Relaxed structures: Fm-3m CeO2(111) on Fm-3m LiF(100)

3 cells of CeO2(111) on 5 of LiF(100), with [10-1] along [001]; the film is strained by +3.5% and −0.4% in the plane and −1.4% along its normal. The learned potential PET-MAD placed the film on the substrate, for up to three pairs of terminations. DFT then relaxed up to 6 Å on each side of the interface, with the rest of the substrate held and the rest of the film rigid, and the same atoms of each slab alone.

The interface (18 Ce, 45 F, 45 Li and 36 O atoms), relaxed in r2SCAN+rVV10:
144
Lattice="2.8046 2.8046 0 -8.4139 5.6093 0 0 0 50.4" pbc="T T F"
F -1.398 1.402 7.672
F -4.202 4.207 7.672
F -1.398 4.207 7.672
F -7.007 7.011 7.672
F -4.202 7.011 7.672
Li -2.803 2.803 7.755
Li 0.001 2.803 7.755
Li -5.608 5.607 7.755
Li -2.803 5.607 7.755
Li -5.608 8.412 7.755
Li -1.398 1.404 9.688
F -2.802 2.804 9.699
F 0.003 2.804 9.699
Li -4.203 4.209 9.688
Li -1.398 4.209 9.688
F -8.411 5.609 9.699
F -5.607 5.609 9.699
F -2.802 5.609 9.699
Li -7.007 7.013 9.688
Li -4.203 7.013 9.688
Li 0 0 11.688
F -1.402 1.402 11.688
F 1.402 1.402 11.688
Li -2.805 2.805 11.688
Li 0 2.805 11.688
F -4.207 4.207 11.688
F -1.402 4.207 11.688
Li -5.609 5.609 11.688
Li -2.805 5.609 11.688
F -4.207 7.012 11.688
F 0 0 13.671
Li -1.402 1.402 13.671
Li 1.402 1.402 13.671
F -2.805 2.805 13.671
F 0 2.805 13.671
Li -4.207 4.207 13.671
Li -1.402 4.207 13.671
F -5.609 5.609 13.671
F -2.805 5.609 13.671
Li -4.207 7.012 13.671
Li 0 0 15.654
F -1.402 1.402 15.654
F 1.402 1.402 15.654
Li -2.805 2.805 15.654
Li 0 2.805 15.654
F -4.207 4.207 15.654
F -1.402 4.207 15.654
Li -5.609 5.609 15.654
Li -2.805 5.609 15.654
F -4.207 7.012 15.654
F 0 0 17.638
Li -1.402 1.402 17.638
Li 1.402 1.402 17.638
F -2.805 2.805 17.638
F 0 2.805 17.638
Li -4.207 4.207 17.638
Li -1.402 4.207 17.638
F -5.609 5.609 17.638
F -2.805 5.609 17.638
Li -4.207 7.012 17.638
Li -0.008 0.007 19.594
F -1.427 1.428 19.645
F 1.381 1.424 19.595
Li -0.03 2.831 19.632
F -4.181 4.181 19.642
Li -5.584 5.582 19.596
F -4.198 7.004 19.597
Li -2.816 2.814 19.655
F -1.398 4.203 19.671
Li -2.784 5.587 19.664
F -0.034 0.035 21.515
Li 1.392 1.412 21.515
F -5.587 5.589 21.505
Li -4.178 6.981 21.542
Li -1.429 1.427 21.617
F -0.037 2.842 21.717
Li -4.17 4.169 21.748
F -2.786 5.591 21.666
F -2.783 2.783 21.813
Li -1.428 4.232 21.803
Li -5.641 5.64 23.349
F -6.963 6.966 23.369
Li -5.562 8.37 23.413
F -4.269 7.076 23.474
Li 0.133 2.671 23.681
F -4.301 4.301 23.726
F -1.244 1.245 23.936
Li -2.974 5.776 23.899
Li -2.776 2.774 24.019
F -1.44 4.244 24.003
O -3.334 6.132 25.925
O 1.27 1.524 26.03
O -2.502 2.5 26.018
Ce -0.928 0.927 26.687
Ce -1.857 4.655 26.688
Ce -5.588 5.582 26.729
O -0.299 3.1 27.459
O -4.071 4.065 27.508
O -4.936 7.733 27.45
O -0.932 0.927 28.958
O -1.871 4.669 28.999
O -5.633 5.626 28.989
Ce -0.323 3.122 29.758
Ce -4.059 4.052 29.768
Ce -4.998 7.796 29.761
O 1.228 1.571 30.53
O -2.497 2.491 30.528
O -3.445 6.244 30.526
O -0.346 3.145 32.075
O -4.086 4.08 32.075
O -5.02 7.819 32.075
Ce 1.215 1.583 32.842
Ce -2.525 2.518 32.842
Ce -3.46 6.258 32.842
O -0.964 0.957 33.61
O -1.899 4.696 33.61
O -5.639 5.631 33.61
O 1.212 1.587 35.162
O -2.527 2.522 35.162
O -3.462 6.261 35.162
Ce -0.967 0.96 35.929
Ce -1.902 4.699 35.929
Ce -5.641 5.634 35.929
O -0.341 3.138 36.696
O -4.08 4.073 36.696
O -5.015 7.813 36.696
O -0.989 0.982 38.244
O -1.924 4.722 38.244
O -5.663 5.657 38.244
Ce -0.366 3.167 39.001
Ce -4.106 4.102 39.001
Ce -5.04 7.842 39.001
O 1.188 1.61 39.778
O -2.551 2.545 39.778
O -3.486 6.285 39.778
O -0.399 3.197 41.268
O -4.138 4.131 41.268
O -5.073 7.871 41.268
Ce 1.183 1.617 42.054
Ce -2.557 2.552 42.054
Ce -3.492 6.292 42.054
O -1.058 1.047 42.775
O -1.993 4.787 42.775
O -5.733 5.722 42.775

The strained slab of Fm-3m CeO2(111) alone (18 Ce and 36 O atoms), relaxed in r2SCAN+rVV10:
54
Lattice="2.8046 2.8046 0 -8.4139 5.6093 0 0 0 30.24" pbc="T T F"
O 1.294 1.504 6.707
O -2.442 2.441 6.706
O -3.382 6.177 6.706
Ce -0.932 0.929 7.44
Ce -1.871 4.666 7.44
Ce -5.608 5.603 7.44
O -0.298 3.098 8.213
O -4.039 4.031 8.213
O -4.973 7.772 8.213
O -0.946 0.942 9.713
O -1.883 4.68 9.713
O -5.621 5.615 9.713
Ce -0.325 3.125 10.497
Ce -4.065 4.059 10.497
Ce -5 7.799 10.497
O 1.23 1.57 11.263
O -2.51 2.504 11.263
O -3.445 6.244 11.263
O -0.35 3.15 12.812
O -4.09 4.084 12.812
O -5.025 7.824 12.812
Ce 1.211 1.588 13.579
Ce -2.529 2.523 13.579
Ce -3.464 6.262 13.579
O -0.968 0.962 14.347
O -1.903 4.701 14.347
O -5.643 5.636 14.347
O 1.208 1.591 15.899
O -2.532 2.526 15.899
O -3.467 6.266 15.899
Ce -0.971 0.965 16.666
Ce -1.906 4.704 16.666
Ce -5.645 5.639 16.666
O -0.345 3.143 17.433
O -4.085 4.078 17.433
O -5.019 7.817 17.433
O -0.993 0.987 18.981
O -1.928 4.727 18.981
O -5.668 5.662 18.981
Ce -0.37 3.172 19.738
Ce -4.11 4.107 19.738
Ce -5.045 7.846 19.738
O 1.184 1.615 20.515
O -2.555 2.55 20.515
O -3.49 6.289 20.515
O -0.403 3.201 22.006
O -4.142 4.136 22.006
O -5.077 7.876 22.006
Ce 1.178 1.622 22.791
Ce -2.561 2.557 22.791
Ce -3.496 6.297 22.791
O -1.062 1.052 23.512
O -1.997 4.792 23.512
O -5.737 5.726 23.512
